Relaxed crystal structures

ZrRe2 (Fd-3m), relaxed in r2SCAN:
{"group": "Fd-3m", "origin": 2, "cell": {"a": 7.471}, "sites": [["Zr", "8a", 0.125, 0.125, 0.125], ["Re", "16d", 0.5, 0.5, 0.5]]}

Zr2Ru3Si (R-3m), relaxed in r2SCAN:
{"group": "R-3m", "cell": {"a": 5.385, "c": 11.438}, "sites": [["Zr", "6c", 0, 0, 0.3713], ["Ru", "9d", 0.5, 0, 0.5], ["Si", "3a", 0, 0, 0]]}

Zr2Tc3Mn (R-3m), relaxed in r2SCAN:
{"group": "R-3m", "cell": {"a": 5.165, "c": 13.134}, "sites": [["Zr", "6c", 0, 0, 0.3784], ["Tc", "9d", 0.5, 0, 0.5], ["Mn", "3a", 0, 0, 0]]}

Zr2ReTc3 (R-3m), relaxed in r2SCAN:
{"group": "R-3m", "cell": {"a": 5.3, "c": 12.657}, "sites": [["Zr", "6c", 0, 0, 0.3743], ["Tc", "9d", 0.5, 0, 0.5], ["Re", "3a", 0, 0, 0]]}

Zr2ReTc3 (P63/mmc), relaxed in r2SCAN:
{"group": "P6_3/mmc", "cell": {"a": 5.249, "c": 8.596}, "sites": [["Zr", "4f", "1/3", "2/3", 0.0605], ["Re", "2a", 0, 0, 0], ["Tc", "6h", 0.8279, 0.6558, 0.25]]}

Zr2ReTc3 (Cmcm), relaxed in r2SCAN:
{"group": "Cmcm", "cell": {"a": 5.306, "b": 8.887, "c": 8.707}, "sites": [["Zr", "8f", 0, 0.3307, 0.0631], ["Tc", "4a", 0, 0, 0], ["Re", "4c", 0, 0.8301, 0.25], ["Tc", "8g", 0.2588, 0.0858, 0.25]]}
